Relaxed structures: R-3m LiPb(11-20) on R3m MoS2(0001)

5 cells of LiPb(11-20) on 10 of MoS2(0001), with [1-100] along [41-50]; the film is strained by +4.4% and −4.6% in the plane and +0.4% along its normal. The learned potential PET-MAD placed the film on the substrate, for up to three pairs of terminations. DFT then relaxed up to 6 Å on each side of the interface, with the rest of the substrate held and the rest of the film rigid, and the same atoms of each slab alone.

The interface (25 Li, 40 Mo, 25 Pb and 80 S atoms), relaxed in r2SCAN+rVV10:
170
Lattice="-1.5888 8.2555 0 -9.5327 -5.5037 0 0 0 48" pbc="T T F"
S -7.946 -4.577 6.735
S -9.535 -1.825 6.735
S -6.357 -1.825 6.735
S -3.18 -1.825 6.735
S -7.946 0.927 6.735
S -4.768 0.926 6.735
S -1.591 0.926 6.735
S -6.357 3.678 6.735
S -3.18 3.678 6.735
S -1.591 6.43 6.735
Mo -7.946 -2.743 8.289
Mo -4.769 -2.743 8.289
Mo -9.535 0.009 8.289
Mo -6.358 0.008 8.289
Mo -3.18 0.009 8.289
Mo -0.003 0.008 8.289
Mo -7.946 2.76 8.289
Mo -4.769 2.76 8.289
Mo -1.591 2.76 8.289
Mo -3.18 5.512 8.289
S -7.946 -4.576 9.843
S -9.535 -1.824 9.843
S -6.357 -1.824 9.843
S -3.179 -1.824 9.843
S -7.946 0.928 9.843
S -4.768 0.927 9.843
S -1.591 0.927 9.843
S -6.357 3.679 9.843
S -3.18 3.679 9.843
S -1.591 6.431 9.843
S -7.944 -2.752 12.878
S -4.766 -2.752 12.878
S -9.533 0 12.878
S -6.355 0 12.878
S -3.178 0 12.878
S 0 0 12.878
S -7.944 2.752 12.878
S -4.766 2.752 12.878
S -1.589 2.752 12.878
S -3.178 5.504 12.878
Mo -9.533 -3.669 14.432
Mo -6.355 -3.669 14.432
Mo -7.944 -0.917 14.432
Mo -4.766 -0.917 14.432
Mo -1.589 -0.917 14.432
Mo -9.533 1.835 14.432
Mo -6.355 1.835 14.432
Mo -3.178 1.835 14.432
Mo -4.766 4.586 14.432
Mo -1.589 4.586 14.432
S -7.944 -2.752 15.987
S -4.766 -2.752 15.987
S -9.533 0 15.987
S -6.355 0 15.987
S -3.178 0 15.987
S 0 0 15.987
S -7.944 2.752 15.987
S -4.766 2.752 15.987
S -1.589 2.752 15.987
S -3.178 5.504 15.987
S -9.533 -3.669 19.081
S -6.355 -3.669 19.081
S -7.944 -0.917 19.081
S -4.766 -0.917 19.081
S -1.589 -0.917 19.081
S -9.533 1.835 19.081
S -6.355 1.835 19.081
S -3.178 1.835 19.081
S -4.766 4.586 19.081
S -1.589 4.586 19.081
Mo -7.944 -4.586 20.635
Mo -9.533 -1.835 20.635
Mo -6.355 -1.835 20.635
Mo -3.178 -1.835 20.635
Mo -7.944 0.917 20.635
Mo -4.766 0.917 20.635
Mo -1.589 0.917 20.635
Mo -6.355 3.669 20.635
Mo -3.178 3.669 20.635
Mo -1.589 6.421 20.635
S -9.533 -3.669 22.19
S -6.355 -3.669 22.19
S -7.944 -0.917 22.19
S -4.766 -0.917 22.19
S -1.589 -0.917 22.19
S -9.533 1.835 22.19
S -6.355 1.835 22.19
S -3.178 1.835 22.19
S -4.766 4.586 22.19
S -1.589 4.586 22.19
S -9.52 -1.836 25.22
S -6.353 -1.838 25.231
S -7.936 0.92 25.235
S -4.756 0.904 25.211
S -1.581 0.922 25.225
S -9.519 3.668 25.234
S -6.351 3.66 25.221
S -3.164 3.669 25.223
S -4.753 6.414 25.22
S -1.583 6.427 25.221
Mo -9.527 -5.497 26.773
Mo -7.939 -2.751 26.791
Mo -9.53 0.002 26.774
Mo -6.342 -0.001 26.78
Mo -3.168 -0.006 26.775
Mo -4.754 2.741 26.762
Mo -7.931 2.753 26.796
Mo -1.577 2.757 26.778
Mo -6.343 5.496 26.769
Mo -3.166 5.503 26.782
S -9.532 -1.828 28.332
S -4.755 0.91 28.322
S -6.326 3.67 28.346
S -4.763 6.404 28.341
S -1.584 6.428 28.342
S -6.339 -1.831 28.358
S -7.94 0.911 28.361
S -1.593 0.928 28.366
S -9.527 3.669 28.355
S -3.186 3.661 28.364
Li -10.982 2.827 30.403
Li -2.343 2.3 30.627
Li -4.865 4.478 30.582
Li -5.932 -1.581 30.876
Li -8.305 0.653 30.884
Pb -8.889 -2.436 31.411
Pb -2.8 -0.722 31.432
Pb -5.335 1.495 31.427
Pb -7.92 3.67 31.391
Pb -1.855 5.298 31.438
Pb -1.006 1.251 33.506
Pb -9.596 1.828 33.496
Pb -3.527 3.454 33.53
Pb -6.063 5.641 33.477
Pb -7.022 -0.373 33.575
Li -7.464 -3.375 33.889
Li -10.002 -1.179 33.889
Li -3.982 0.472 33.896
Li -6.533 2.688 33.895
Li -3.03 6.516 33.892
Pb -9.016 -2.58 36.246
Li -5.997 -1.754 36.246
Pb -2.978 -0.929 36.246
Li -8.539 0.447 36.246
Pb -5.52 1.273 36.246
Li -2.502 2.098 36.246
Li -11.081 2.649 36.246
Pb -8.062 3.474 36.246
Li -5.044 4.3 36.246
Pb -2.025 5.125 36.246
Li -7.743 -3.672 38.682
Li -10.285 -1.47 38.682
Li -4.248 0.181 38.682
Li -6.79 2.382 38.682
Li -3.294 6.235 38.682
Pb -7.266 -0.645 38.779
Pb -1.229 1.006 38.779
Pb -9.808 1.556 38.779
Pb -3.771 3.208 38.779
Pb -6.313 5.409 38.779
Pb -9.019 -2.569 41.237
Pb -2.981 -0.918 41.237
Pb -5.523 1.283 41.237
Pb -8.065 3.485 41.237
Pb -2.028 5.136 41.237
Li -5.998 -1.743 41.253
Li -8.54 0.458 41.253
Li -2.503 2.11 41.253
Li -11.083 2.66 41.253
Li -5.045 4.311 41.253

The strained slab of R-3m LiPb(11-20) alone (25 Li and 25 Pb atoms), relaxed in r2SCAN+rVV10:
50
Lattice="-1.5888 8.2555 0 -9.5327 -5.5037 0 0 0 24" pbc="T T F"
Pb -8.952 -2.508 7.022
Li -5.923 -1.671 7.006
Pb -2.915 -0.857 7.026
Li -8.466 0.534 7.008
Pb -5.453 1.345 7.024
Li -2.431 2.184 7.011
Li -11.009 2.734 7.002
Pb -7.994 3.546 7.026
Li -4.968 4.386 7.009
Pb -1.953 5.199 7.025
Li -8.132 -4.109 9.53
Pb -7.61 -1.036 9.492
Li -4.643 -0.259 9.532
Pb -1.571 0.616 9.493
Pb -10.149 1.17 9.497
Li -7.179 1.943 9.531
Pb -4.114 2.818 9.496
Li -1.144 3.59 9.531
Pb -6.652 5.021 9.495
Li -3.681 5.797 9.53
Pb -9.063 -2.649 12.015
Li -6.045 -1.824 12.015
Pb -3.026 -0.998 12.015
Li -8.587 0.378 12.015
Pb -5.568 1.203 12.015
Li -2.549 2.029 12.015
Pb -8.11 3.405 12.015
Li -5.091 4.23 12.015
Pb -2.073 5.056 12.015
Li -1.596 8.083 12.015
Li -7.791 -3.742 14.451
Pb -7.314 -0.715 14.549
Li -4.295 0.111 14.451
Pb -1.276 0.936 14.549
Pb -9.856 1.487 14.549
Li -6.837 2.312 14.451
Pb -3.818 3.138 14.549
Li -0.8 3.963 14.451
Pb -6.36 5.339 14.549
Li -3.342 6.165 14.451
Pb -9.066 -2.639 17.006
Li -6.046 -1.813 17.023
Pb -3.029 -0.988 17.006
Li -8.588 0.389 17.023
Pb -5.571 1.213 17.006
Li -2.551 2.04 17.023
Pb -8.113 3.415 17.006
Li -5.093 4.241 17.023
Pb -2.076 5.066 17.006
Li -1.598 8.094 17.023
